Relaxed structures from a DFT study of the intrinsic stacking fault on (111) in a random zinc-blende GaAs0.917Bi0.083 alloy

They can include metastable forms and reference structures, such as a clean host or a free molecule. Learned potentials proposed many of the starting structures, and made any amorphous part.

The alloy (As66Bi6Ga72), relaxed in r2SCAN:
144
Lattice="12.1411 -7.0097 0 0 14.0193 0 2.0235 1.1683 19.8581" pbc="T T T"
Ga 2.004 1.156 0.197
Ga 8.101 -2.363 0.396
Ga 6.11 0.985 0.426
Ga 10.121 1.173 0.405
Ga 12.174 4.675 0.4
Ga 3.891 4.79 0.406
Ga 1.996 8.193 0.398
Ga 6.07 8.183 0.414
Ga 10.141 8.203 0.392
Ga 4.035 11.629 0.439
Ga 12.089 -2.328 0.452
Ga 8.258 4.766 0.499
Bi 1.995 1.153 2.846
As 4.039 4.768 2.849
As 8.093 -2.327 2.868
As 12.104 -2.286 2.918
As 6.163 1.121 2.869
As 10.122 1.165 2.874
As 12.119 4.637 2.882
As 8.141 4.691 2.942
As 2.012 8.166 2.868
As 6.069 8.185 2.878
As 10.085 8.175 2.866
As 4.071 11.63 2.903
Ga 4.214 2.431 3.534
Ga 6.077 -1.191 3.745
Ga 10.09 -1.144 3.725
Ga 8.139 2.335 3.716
Ga 12.133 2.313 3.695
Ga 6.089 5.858 3.679
Ga 4.032 9.314 3.689
Ga 8.089 9.361 3.669
Ga 11.982 -4.58 3.773
Ga 2.008 5.854 3.754
Ga 10.14 5.86 3.762
Ga 2.022 12.669 3.778
As 8.115 9.363 6.144
As 12.046 -4.65 6.234
As 6.103 -1.221 6.223
As 10.116 -1.169 6.21
As 8.15 2.328 6.206
As 12.137 2.324 6.178
Bi 4.077 2.351 6.192
As 1.994 5.888 6.236
As 6.089 5.865 6.159
As 10.115 5.853 6.235
As 4.017 9.348 6.155
As 1.988 12.766 6.244
Ga 6.08 8.214 6.841
Ga 8.12 -2.364 7.041
Ga 1.863 1.095 7.006
Ga 10.152 1.158 7.029
Ga 12.095 4.623 7.039
Ga 8.089 4.67 7.033
Ga 2.007 8.211 7.04
Ga 4.062 11.657 7.038
Ga 12.133 -2.322 7.07
Ga 6.229 1.074 7.103
Ga 4.051 4.852 7.104
Ga 10.069 8.182 7.065
As 8.135 -2.292 9.528
As 12.152 -2.332 9.548
As 1.976 1.175 9.466
As 10.142 1.158 9.508
As 8.105 4.622 9.523
As 12.097 4.65 9.505
As 1.98 8.187 9.528
Bi 6.07 8.206 9.506
As 10.145 8.183 9.546
As 4.042 11.713 9.508
As 6.105 1.144 9.563
As 4.027 4.662 9.566
Ga 1.988 12.863 10.184
Ga 4.018 2.29 10.277
Ga 8.141 2.297 10.345
Ga 12.148 -4.669 10.365
Ga 6.084 -1.179 10.373
Ga 10.147 -1.147 10.358
Ga 12.124 2.331 10.357
Ga 6.079 5.707 10.4
Ga 10.097 5.842 10.353
Ga 2.022 5.855 10.378
Ga 3.893 9.436 10.422
Ga 8.235 9.449 10.421
As 4.039 2.348 12.749
As 12.11 -4.628 12.839
As 6.125 -1.169 12.841
As 10.131 -1.167 12.83
As 8.133 2.323 12.799
As 12.132 2.285 12.826
As 2.017 5.84 12.841
As 6.077 5.844 12.836
As 10.065 5.842 12.823
Bi 2.018 12.844 12.842
As 4.044 9.325 12.874
As 8.115 9.386 12.865
Ga 6.074 3.489 13.475
Ga 8.133 -0.002 13.645
Ga 2.024 3.503 13.646
Ga 10.143 3.499 13.636
Ga 4.046 6.986 13.642
Ga 8.078 7.041 13.63
Ga 10.115 -3.469 13.693
Ga 12.134 -0.025 13.665
Ga 4.197 0.082 13.704
Ga 11.982 7.095 13.701
Ga 6.069 10.523 13.67
Ga 2.006 10.347 13.758
As 8.138 -0.057 16.118
As 12.146 -0.005 16.135
As 1.975 3.508 16.121
Bi 6.045 3.472 16.122
As 10.194 3.489 16.093
As 12.098 7.02 16.148
As 4.013 7.067 16.115
As 8.117 7.094 16.093
As 6.073 10.517 16.136
As 10.125 -3.499 16.159
As 4.055 -0.029 16.161
As 2.012 10.489 16.201
Ga 8.251 4.771 16.816
Ga 2.003 1.159 16.915
Ga 10.127 1.156 16.946
Ga 6.059 8.185 16.946
Ga 8.107 -2.364 16.969
Ga 12.121 -2.329 16.965
Ga 6.116 0.972 17.032
Ga 12.157 4.687 16.968
Ga 3.891 4.787 16.986
Ga 2 8.179 16.998
Ga 10.124 8.208 16.995
Ga 4.043 11.657 16.956
As 8.093 -2.342 19.443
As 12.142 -2.333 19.44
As 1.995 1.147 19.368
As 10.166 1.117 19.411
As 3.959 4.717 19.429
As 12.189 4.682 19.445
As 6.044 8.245 19.412
As 4.049 11.678 19.436
As 6.082 1.077 19.462
Bi 8.118 4.689 19.464
As 2.015 8.166 19.461
As 10.14 8.222 19.464

The alloy (As66Bi6Ga72), relaxed in r2SCAN:
144
Lattice="12.1411 -7.0097 0 0 14.0193 0 -2.0235 1.1683 19.859" pbc="T T T"
Ga 2.003 1.157 0.193
Ga 10.133 -5.814 0.407
Ga 8.096 -2.365 0.403
Ga 12.082 -2.33 0.447
Ga 6.105 0.984 0.426
Ga 10.112 1.168 0.392
Ga 3.899 4.788 0.404
Ga 1.999 8.195 0.411
Ga 6.068 8.182 0.399
Ga 4.032 11.628 0.437
Ga 0.029 11.689 0.389
Ga 8.25 4.768 0.509
Bi 2.001 1.153 2.84
As 4.055 4.765 2.849
As 8.091 -2.333 2.879
As 6.161 1.12 2.87
As 10.114 1.159 2.856
As -0.045 4.717 2.909
As 2.025 8.171 2.884
As 6.075 8.184 2.861
As 10.077 8.18 2.887
As 4.076 11.63 2.901
As -0.019 11.657 2.866
As 8.134 4.698 2.955
Ga 4.213 2.429 3.544
Ga 6.077 -1.191 3.75
Ga 10.089 -1.144 3.728
Ga 8.139 2.335 3.705
Ga 2.008 5.833 3.724
Ga 6.086 5.881 3.704
Ga -0.024 9.332 3.658
Ga 4.07 9.319 3.7
Ga 8.069 9.356 3.694
Ga -0.15 2.425 3.776
Ga 10.144 5.856 3.767
Ga 2.029 12.67 3.77
As -0.033 9.35 6.128
As 6.101 -1.221 6.227
As 10.112 -1.166 6.217
Bi 4.072 2.346 6.205
As 8.15 2.326 6.19
As -0.077 2.351 6.238
As 10.123 5.843 6.238
As 1.992 5.865 6.19
As 6.081 5.896 6.196
As 4.071 9.358 6.169
As 8.077 9.354 6.176
As 2.002 12.769 6.237
Ga 2.006 8.22 6.847
Ga 8.116 -2.365 7.048
Ga 10.148 1.166 7.034
Ga 8.073 4.664 7.01
Ga 6.081 8.209 7.036
Ga 10.061 8.191 7.022
Ga -0.014 11.631 7.036
Ga 1.873 1.075 7.052
Ga 6.236 1.075 7.093
Ga -0.01 4.684 7.064
Ga 4.043 4.853 7.103
Ga 4.06 11.67 7.064
As 4.083 -2.283 9.544
As 8.109 -2.344 9.533
As 1.998 1.146 9.529
As 6.119 1.142 9.549
As 10.084 1.165 9.524
As -0.02 4.626 9.543
As 8.05 4.655 9.486
Bi 2.018 8.212 9.511
As 6.113 8.194 9.528
As 10.081 8.194 9.479
As -0.022 11.701 9.506
As 4.062 4.665 9.564
Ga 10.076 5.856 10.177
Ga -0.041 2.286 10.327
Ga 4.074 2.297 10.288
Ga 8.107 -4.667 10.369
Ga 6.111 -1.163 10.376
Ga 10.122 -1.172 10.361
Ga 8.096 2.336 10.361
Ga 2.01 5.711 10.404
Ga 6.068 5.862 10.366
Ga -0.158 9.432 10.432
Ga 4.194 9.448 10.412
Ga 2.014 12.846 10.362
As 8.065 -4.629 12.843
As 2.072 -1.166 12.833
As 6.087 -1.176 12.841
As 10.115 -1.174 12.83
As 4.077 2.319 12.76
As 8.095 2.29 12.828
As -0.012 2.351 12.783
As 2.018 5.844 12.839
As 6.025 5.848 12.831
Bi 10.109 5.837 12.838
As -0.006 9.325 12.881
As 4.07 9.384 12.858
Ga 2.033 3.489 13.477
Ga 4.084 0 13.63
Ga 6.091 3.494 13.616
Ga -0.006 6.986 13.648
Ga 4.028 7.04 13.624
Ga 6.069 -3.476 13.699
Ga 10.114 -3.502 13.658
Ga 8.093 -0.025 13.661
Ga 0.147 0.078 13.713
Ga 7.941 7.097 13.711
Ga 2.024 10.524 13.663
Ga 10.103 3.344 13.767
As 10.072 -3.498 16.129
As 4.093 -0.056 16.105
As 8.107 -0.005 16.134
Bi 2.008 3.473 16.123
As 6.15 3.485 16.079
As -0.032 7.067 16.119
As 4.074 7.094 16.09
As 2.031 10.517 16.132
As 6.081 -3.502 16.163
As 10.111 3.481 16.209
As 8.058 7.021 16.155
As 0.009 13.988 16.168
Ga 4.213 4.771 16.812
Ga 6.08 1.153 16.939
Ga 2.015 8.185 16.944
Ga 10.099 8.173 16.921
Ga 8.074 -2.328 16.969
Ga 2.073 0.97 17.029
Ga 10.098 1.17 17.003
Ga 8.108 4.686 16.967
Ga -0.149 4.787 16.989
Ga 6.081 8.206 16.997
Ga 0.001 11.655 16.961
Ga 4.062 11.658 16.964
As 8.086 -2.334 19.442
As 6.11 1.112 19.406
As -0.088 4.719 19.432
As 8.132 4.683 19.447
As 1.993 8.244 19.411
As 10.081 8.164 19.373
As -0.001 11.676 19.438
As 4.042 11.68 19.439
As 2.031 1.076 19.459
As 10.109 1.158 19.466
Bi 4.073 4.686 19.459
As 6.091 8.22 19.465

The alloy (As66Bi6Ga72), relaxed in r2SCAN:
144
Lattice="12.1411 -7.0097 0 0 14.0193 0 0 -2.3366 19.8579" pbc="T T T"
Ga 1.998 1.155 0.187
Ga 10.133 -5.815 0.401
Ga 8.097 -2.369 0.407
Ga 12.083 -2.337 0.442
Ga 6.112 0.979 0.421
Ga 10.122 1.17 0.406
Ga 3.898 4.788 0.417
Ga 2.001 8.199 0.4
Ga 6.066 8.186 0.402
Ga 4.034 11.622 0.447
Ga 0.032 11.682 0.402
Ga 8.256 4.763 0.494
Bi 1.99 1.155 2.832
As 10.079 -5.834 2.881
As 4.075 -2.398 2.915
As 8.087 -2.335 2.883
As 12.092 -2.295 2.902
As 6.166 1.117 2.861
As 10.122 1.168 2.875
As 12.123 4.64 2.884
As 8.145 4.697 2.935
As 4.051 4.773 2.864
As 2.021 8.187 2.871
As 6.07 8.199 2.864
Ga 4.212 2.417 3.519
Ga 8.074 -4.667 3.703
Ga 10.086 -1.145 3.717
Ga 8.134 2.342 3.708
Ga 12.132 2.317 3.704
Ga 1.986 5.864 3.705
Ga 6.111 5.892 3.672
Ga 4.054 9.309 3.728
Ga 11.988 -4.583 3.788
Ga 2.03 -1.344 3.771
Ga 6.073 -1.19 3.754
Ga 10.143 5.865 3.755
As 6.127 5.916 6.149
As 8.093 -4.672 6.19
As 2.001 -1.245 6.236
As 6.095 -1.219 6.233
As 10.11 -1.172 6.198
Bi 4.069 2.336 6.173
As 8.136 2.34 6.198
As 12.13 2.333 6.19
As 1.957 5.905 6.164
As 10.118 5.86 6.223
As 4.051 9.34 6.21
As 12.059 -4.658 6.256
Ga 4.048 4.889 6.897
Ga 8.118 -2.367 7.033
Ga 10.126 1.156 7.012
Ga 8.096 4.68 7.032
Ga 12.108 4.651 7.021
Ga 2.015 8.204 7.016
Ga 6.089 8.212 7.037
Ga 10.072 -5.839 7.071
Ga 4.052 -2.356 7.066
Ga 12.129 -2.32 7.061
Ga 1.875 1.079 7.058
Ga 6.224 1.08 7.106
As 10.111 -5.848 9.547
As 8.119 -2.357 9.511
As 4.053 -2.345 9.542
As 12.102 -2.337 9.542
As 1.972 1.095 9.536
As 10.088 1.149 9.485
Bi 4.044 4.723 9.544
As 8.129 4.676 9.526
As 12.109 4.679 9.479
As 2.012 8.213 9.492
As 6.103 8.231 9.526
As 6.125 1.095 9.569
Ga 12.109 2.347 10.187
Ga 1.987 -1.233 10.331
Ga 10.101 -1.172 10.348
Ga 4.042 2.177 10.333
Ga 8.117 -4.656 10.366
Ga 12.133 -4.683 10.367
Ga 6.113 -1.231 10.353
Ga 8.102 2.341 10.366
Ga 10.126 5.838 10.361
Ga 1.861 5.944 10.436
Ga 6.226 5.951 10.421
Ga 4.048 9.346 10.356
As 8.106 -4.675 12.836
As 12.135 -4.682 12.833
As 2.015 -1.163 12.785
As 6.103 -1.195 12.804
As 10.108 -1.218 12.821
As 4.045 2.333 12.789
As 8.05 2.338 12.83
Bi 12.134 2.329 12.845
As 10.089 5.882 12.838
As 4.099 9.348 12.831
As 2.013 5.825 12.884
As 6.1 5.884 12.864
Ga 4.053 -0.009 13.476
Ga 8.117 -0.01 13.631
Ga 2.025 3.478 13.628
Ga 6.047 3.531 13.609
Ga 12.138 -7.012 13.655
Ga 6.106 -3.513 13.651
Ga 10.113 -3.53 13.659
Ga 9.963 3.592 13.711
Ga 4.048 7.021 13.662
Ga 8.097 7.043 13.697
Ga 2.174 10.588 13.718
Ga 12.118 -0.165 13.766
As 12.094 -7.002 16.128
As 6.115 -3.559 16.121
As 10.128 -3.507 16.131
Bi 4.027 -0.026 16.122
As 8.173 -0.015 16.091
As 1.993 3.565 16.105
As 6.092 3.591 16.079
As 4.053 7.016 16.132
As 12.132 -0.021 16.207
As 10.078 3.519 16.155
As 8.103 7.019 16.16
As 2.032 10.488 16.17
Ga 6.232 1.271 16.814
Ga 8.107 -2.35 16.946
Ga 4.037 4.681 16.941
Ga 12.119 4.667 16.921
Ga 10.097 -5.831 16.966
Ga 4.093 -2.53 17.035
Ga 12.122 -2.334 16.998
Ga 10.134 1.183 16.97
Ga 1.873 1.287 16.985
Ga 8.099 4.705 16.991
Ga 2.023 8.154 16.958
Ga 6.084 8.153 16.967
As 10.11 -5.842 19.437
As 8.144 -2.397 19.412
As 1.939 1.212 19.429
As 10.164 1.173 19.446
As 12.104 4.65 19.372
As 4.018 4.736 19.41
As 2.025 8.173 19.435
As 6.066 8.173 19.44
As 4.055 -2.433 19.466
As 12.136 -2.352 19.464
Bi 6.094 1.179 19.46
As 8.112 4.714 19.462

The alloy (As66Bi6Ga72), relaxed in r2SCAN:
144
Lattice="12.1411 -7.0097 0 0 14.0193 0 -2.0235 1.1683 19.8583" pbc="T T T"
Ga 2.006 1.158 0.216
Ga 10.134 -5.816 0.411
Ga 8.095 -2.368 0.408
Ga 12.078 -2.333 0.437
Ga 6.107 0.986 0.435
Ga 10.121 1.171 0.413
Ga 3.896 4.785 0.415
Ga 2.001 8.194 0.406
Ga 6.069 8.183 0.41
Ga 4.037 11.629 0.428
Ga 0.035 11.682 0.405
Ga 8.267 4.761 0.482
As 8.079 -2.333 2.882
As 6.155 1.127 2.88
Bi 1.994 1.16 2.866
As 10.122 1.17 2.883
As -0.065 4.72 2.896
As 8.157 4.694 2.922
As 4.042 4.771 2.862
As 2.021 8.169 2.877
As 6.066 8.185 2.876
As 10.073 8.183 2.891
As -0.014 11.646 2.886
As 4.074 11.63 2.889
Ga 4.209 2.437 3.559
Ga 6.064 -1.19 3.743
Ga 10.073 -1.142 3.721
Ga 8.135 2.347 3.704
Ga 1.976 5.839 3.715
Ga 6.115 5.859 3.66
Ga 0.001 9.321 3.696
Ga 4.048 9.324 3.698
Ga 8.065 9.357 3.697
Ga -0.163 2.439 3.777
Ga 10.151 5.859 3.759
Ga 2.037 12.667 3.764
As 6.119 5.863 6.122
As 8.081 -4.666 6.17
As 6.095 -1.225 6.207
As 10.093 -1.166 6.193
As 8.145 2.337 6.177
As -0.089 2.364 6.227
Bi 4.068 2.353 6.212
As 10.134 5.845 6.215
As 1.96 5.877 6.167
As 0.01 9.334 6.169
As 4.04 9.354 6.156
As 2.01 12.766 6.214
Ga 4.052 6.999 6.834
Ga 10.051 -3.49 7.049
Ga 0.022 0.007 6.994
Ga 8.088 0.005 7.027
Ga 10.157 3.485 6.99
Ga -0.044 7.031 7.017
Ga 8.097 7.041 6.985
Ga 2.01 10.463 7.05
Ga 6.069 10.476 7.023
Ga 4.05 -0.179 7.066
Ga 1.865 3.595 7.075
Ga 6.243 3.6 7.091
As 6.087 -3.466 9.511
As 10.079 -3.5 9.525
As 0.035 0.007 9.456
As 4.052 -0.03 9.531
As 8.088 0 9.507
As 1.964 3.479 9.545
As 10.141 3.475 9.464
As -0.074 7.013 9.503
Bi 4.057 7.002 9.497
As 8.131 7.024 9.466
As 1.998 10.546 9.533
As 6.156 3.49 9.554
Ga 10.157 5.834 10.154
Ga 10.077 -1.172 10.349
Ga -0.058 2.302 10.32
Ga 4.071 2.336 10.289
Ga 6.089 -1.152 10.355
Ga 2.014 -1.148 10.356
Ga 8.151 2.306 10.353
Ga 1.859 5.788 10.383
Ga 6.238 5.777 10.42
Ga 0.001 9.339 10.358
Ga 8.074 9.341 10.358
Ga 4.047 9.515 10.397
As 8.052 -4.636 12.846
As 2.067 -1.157 12.841
As 6.083 -1.165 12.835
As 10.11 -1.178 12.834
As -0.02 2.35 12.788
As 4.082 2.334 12.771
As 8.106 2.274 12.831
Bi 10.118 5.837 12.827
As 1.992 5.863 12.832
As 0.027 9.303 12.843
As 6.045 5.839 12.875
As 4.041 9.402 12.856
Ga 2.025 3.504 13.467
Ga 4.08 0.009 13.637
Ga 6.106 3.486 13.64
Ga 4.019 7.048 13.608
Ga 6.055 -3.47 13.684
Ga 10.104 -3.506 13.662
Ga 8.093 -0.033 13.673
Ga 0.144 0.082 13.727
Ga 10.128 3.332 13.727
Ga -0.017 6.987 13.672
Ga 7.953 7.096 13.735
Ga 2.012 10.533 13.682
As 6.072 -3.501 16.15
As 10.065 -3.5 16.135
As 4.091 -0.05 16.114
As 8.1 -0.006 16.143
Bi 2.004 3.483 16.115
As 6.151 3.48 16.098
As -0.04 7.07 16.136
As 4.07 7.096 16.08
As 2.022 10.521 16.145
As 10.122 3.477 16.178
As 8.067 7.023 16.173
As 0.007 13.994 16.18
Ga 4.211 4.774 16.814
Ga 2.015 8.185 16.949
Ga 10.103 8.176 16.941
Ga 8.066 -2.332 16.967
Ga 2.072 0.982 17.032
Ga 6.08 1.151 16.958
Ga 10.091 1.176 17.006
Ga 8.123 4.678 16.957
Ga -0.153 4.785 16.993
Ga 6.077 8.209 16.992
Ga -0.005 11.658 16.965
Ga 4.06 11.66 16.963
As 8.083 -2.34 19.439
As 6.117 1.112 19.425
As -0.086 4.714 19.436
As 8.152 4.673 19.436
As 1.998 8.239 19.416
As 10.089 8.16 19.392
As 0.002 11.675 19.439
As 4.046 11.676 19.437
As 2.035 1.081 19.462
As 10.109 1.159 19.468
Bi 4.074 4.686 19.462
As 6.092 8.221 19.462

The alloy (As66Bi6Ga72), relaxed in r2SCAN:
144
Lattice="12.1411 -7.0097 0 0 14.0193 0 0 -2.3366 19.8597" pbc="T T T"
Ga 2.003 1.161 0.209
Ga 10.131 -5.811 0.408
Ga 8.091 -2.368 0.407
Ga 12.076 -2.333 0.438
Ga 6.106 0.986 0.441
Ga 10.123 1.173 0.412
Ga 3.897 4.791 0.414
Ga 1.996 8.197 0.403
Ga 6.07 8.183 0.406
Ga 4.033 11.635 0.427
Ga 0.036 11.684 0.404
Ga 8.264 4.766 0.488
As 10.075 -5.837 2.887
As 4.071 -2.391 2.892
As 8.076 -2.342 2.882
As 12.078 -2.297 2.897
As 6.157 1.121 2.885
Bi 1.996 1.159 2.858
As 10.124 1.164 2.882
As 12.131 4.633 2.886
As 8.159 4.692 2.928
As 4.051 4.769 2.86
As 2.018 8.168 2.875
As 6.073 8.18 2.871
Ga 4.211 2.435 3.556
Ga 8.068 -4.67 3.704
Ga 6.063 -1.195 3.749
Ga 10.07 -1.149 3.714
Ga 8.138 2.344 3.704
Ga 12.137 2.31 3.706
Ga 1.982 5.836 3.701
Ga 6.12 5.861 3.672
Ga 10.155 5.86 3.749
Ga 4.053 9.316 3.684
Ga 11.982 -4.579 3.78
Ga 2.034 -1.344 3.769
As 1.967 5.874 6.148
As 6.125 5.873 6.138
As 4.051 9.348 6.137
As 8.086 -4.674 6.181
As 12.051 -4.655 6.232
As 2.001 -1.237 6.222
As 6.093 -1.224 6.215
As 10.087 -1.173 6.183
As 8.142 2.341 6.177
As 12.139 2.329 6.18
Bi 4.064 2.353 6.21
As 10.134 5.856 6.204
Ga 4.048 6.999 6.841
Ga 6.072 -3.549 7.019
Ga 0 0.002 7.031
Ga 8.092 0.01 7.025
Ga 12.101 0.002 6.988
Ga 10.138 3.515 6.995
Ga 8.114 7.035 7.013
Ga 2.029 10.465 7.007
Ga 10.057 -3.493 7.052
Ga 4.049 -0.174 7.079
Ga 1.859 3.596 7.061
Ga 6.237 3.603 7.087
As 12.14 -7.005 9.508
As 6.091 -3.478 9.504
As 10.092 -3.507 9.529
As 4.049 -0.021 9.547
As 8.099 0.01 9.505
As 12.08 -0.029 9.464
As 1.954 3.484 9.529
As 6.145 3.497 9.546
As 10.114 3.517 9.471
Bi 4.044 6.997 9.51
As 8.152 7.015 9.505
As 2.026 10.542 9.471
Ga 0.002 9.336 10.18
Ga 1.994 -1.17 10.32
Ga 6.105 -1.161 10.329
Ga 10.089 -1.176 10.337
Ga 4.049 2.367 10.285
Ga 10.146 5.836 10.338
Ga 8.086 -4.679 10.358
Ga 12.103 -4.696 10.358
Ga 8.135 2.319 10.356
Ga 1.857 5.767 10.414
Ga 6.235 5.784 10.417
Ga 4.051 9.51 10.403
As 8.094 -4.679 12.839
As 12.128 -4.688 12.839
As 6.11 -1.174 12.799
As 10.109 -1.225 12.821
As 2.013 -1.146 12.788
As 8.054 2.333 12.835
As 4.047 2.376 12.766
As 10.089 5.878 12.831
Bi 0.008 9.339 12.847
As 2.016 5.793 12.877
As 6.094 5.857 12.868
As 4.099 9.387 12.872
Ga 4.056 0.022 13.447
Ga 8.126 -0.008 13.642
Ga 6.053 3.523 13.639
Ga 4.043 7.022 13.644
Ga 12.131 -7.013 13.665
Ga 6.112 -3.491 13.671
Ga 10.106 -3.536 13.664
Ga 12.124 -0.175 13.75
Ga 2.019 3.467 13.654
Ga 9.968 3.586 13.71
Ga 8.091 7.033 13.686
Ga 2.171 10.612 13.745
As 12.09 -7.006 16.137
As 6.121 -3.553 16.137
As 10.123 -3.51 16.137
Bi 4.027 -0.012 16.1
As 8.177 -0.02 16.101
As 1.991 3.553 16.124
As 6.094 3.579 16.101
As 4.051 7.012 16.12
As 12.137 -0.028 16.194
As 10.083 3.516 16.157
As 8.099 7.012 16.152
As 2.026 10.493 16.191
Ga 6.234 1.26 16.829
Ga 4.037 4.68 16.945
Ga 12.116 4.67 16.939
Ga 10.09 -5.835 16.966
Ga 4.094 -2.512 17.029
Ga 8.11 -2.348 16.965
Ga 12.119 -2.337 16.998
Ga 10.142 1.18 16.967
Ga 1.872 1.278 16.998
Ga 8.102 4.702 16.992
Ga 2.023 8.151 16.956
Ga 6.082 8.15 16.963
As 10.104 -5.84 19.438
As 8.14 -2.388 19.431
As 1.936 1.214 19.439
As 10.171 1.175 19.444
As 4.018 4.742 19.414
As 12.106 4.658 19.391
As 2.025 8.173 19.433
As 6.064 8.173 19.438
As 4.056 -2.416 19.461
As 12.132 -2.347 19.463
Bi 6.095 1.182 19.473
As 8.116 4.719 19.461

The alloy (As66Bi6Ga72), relaxed in r2SCAN:
144
Lattice="12.1411 -7.0097 0 0 14.0193 0 2.0235 1.1683 19.8586" pbc="T T T"
Ga 1.999 1.158 0.208
Ga 8.096 -2.37 0.408
Ga 12.073 -2.334 0.43
Ga 6.104 0.986 0.444
Ga 10.118 1.17 0.41
Ga 12.175 4.671 0.405
Ga 3.893 4.789 0.414
Ga 1.995 8.196 0.404
Ga 6.068 8.18 0.412
Ga 10.132 8.204 0.412
Ga 4.03 11.63 0.431
Ga 8.26 4.76 0.486
As 8.089 -2.338 2.881
As 12.08 -2.29 2.89
As 6.163 1.127 2.889
Bi 1.999 1.16 2.859
As 10.123 1.167 2.881
As 12.131 4.635 2.886
As 8.158 4.692 2.926
As 4.05 4.778 2.86
As 2.021 8.173 2.876
As 6.074 8.182 2.876
As 10.078 8.183 2.892
As 4.072 11.631 2.892
Ga 4.212 2.443 3.548
Ga 6.071 -1.196 3.735
Ga 10.078 -1.143 3.722
Ga 8.143 2.349 3.716
Ga 12.137 2.31 3.698
Ga 1.978 5.841 3.707
Ga 6.121 5.861 3.675
Ga 10.153 5.856 3.75
Ga 4.055 9.321 3.688
Ga 8.069 9.353 3.706
Ga 11.984 -4.571 3.772
Ga 2.034 12.672 3.775
As 6.125 5.865 6.142
As 4.049 9.346 6.141
As 12.047 -4.647 6.221
As 6.103 -1.231 6.193
As 10.096 -1.167 6.194
As 8.152 2.343 6.195
As 12.137 2.321 6.171
Bi 4.063 2.363 6.197
As 10.128 5.843 6.204
As 1.957 5.876 6.158
As 8.082 9.349 6.184
As 1.997 12.768 6.228
Ga 4.047 6.995 6.833
Ga 4.062 -0.172 7.026
Ga 8.091 0.004 7.023
Ga 12.102 0.017 7.021
Ga 10.16 3.506 7.021
Ga 8.114 7.036 7.009
Ga 12.129 7.021 7.006
Ga 2.015 10.44 7.016
Ga 6.067 10.475 7.026
Ga 10.055 -3.488 7.053
Ga 1.855 3.595 7.064
Ga 6.237 3.596 7.102
As 10.09 -3.497 9.53
As 4.069 -0.019 9.48
As 8.09 -0.002 9.501
As 12.08 -0.007 9.511
As 1.952 3.48 9.533
As 10.151 3.505 9.507
Bi 4.037 6.998 9.497
As 8.158 7.024 9.497
As 12.126 7.029 9.472
As 2.007 10.517 9.484
As 6.082 10.555 9.517
As 6.144 3.487 9.564
Ga 2.009 12.866 10.177
Ga 10.081 -1.169 10.348
Ga 4.034 2.332 10.277
Ga 8.159 2.305 10.338
Ga 12.157 2.322 10.348
Ga 10.151 5.841 10.33
Ga 12.095 -4.693 10.358
Ga 6.085 -1.145 10.352
Ga 1.861 5.763 10.417
Ga 6.236 5.796 10.393
Ga 8.08 9.354 10.351
Ga 4.046 9.505 10.406
As 12.095 -4.638 12.843
As 6.128 -1.157 12.838
As 10.119 -1.171 12.831
As 8.143 2.32 12.804
As 12.144 2.277 12.829
As 4.042 2.363 12.76
As 10.069 5.841 12.818
As 6.102 5.865 12.839
As 8.081 9.365 12.828
Bi 2.019 12.853 12.844
As 1.994 5.824 12.877
As 4.071 9.34 12.871
Ga 6.087 3.503 13.468
Ga 10.154 3.5 13.636
Ga 4.05 6.992 13.626
Ga 10.088 -3.482 13.663
Ga 8.131 0.001 13.659
Ga 12.12 -0.029 13.686
Ga 4.202 0.091 13.709
Ga 2.012 3.491 13.667
Ga 8.089 7.044 13.655
Ga 11.978 7.09 13.713
Ga 2.019 10.35 13.744
Ga 6.076 10.533 13.685
As 10.112 -3.505 16.137
As 8.138 -0.053 16.13
As 1.974 3.502 16.137
Bi 6.05 3.482 16.116
As 10.201 3.489 16.096
As 4.014 7.068 16.107
As 8.127 7.098 16.111
As 6.082 10.523 16.146
As 4.057 -0.022 16.167
As 12.139 -0.002 16.151
As 12.104 7.02 16.159
As 2.022 10.489 16.19
Ga 8.257 4.77 16.82
Ga 2.003 1.157 16.933
Ga 6.059 8.186 16.947
Ga 8.111 -2.362 16.976
Ga 12.108 -2.337 16.955
Ga 6.116 0.982 17.035
Ga 10.123 1.159 16.963
Ga 12.166 4.683 16.966
Ga 3.894 4.789 16.986
Ga 2.002 8.181 16.996
Ga 10.131 8.213 17.002
Ga 4.046 11.66 16.954
As 8.089 -2.344 19.447
As 12.125 -2.343 19.429
As 1.987 1.146 19.386
As 10.157 1.113 19.429
As 3.957 4.717 19.431
As 12.193 4.675 19.443
As 6.039 8.242 19.415
As 4.045 11.676 19.432
As 6.077 1.082 19.466
Bi 8.114 4.684 19.467
As 2.012 8.167 19.461
As 10.139 8.221 19.468
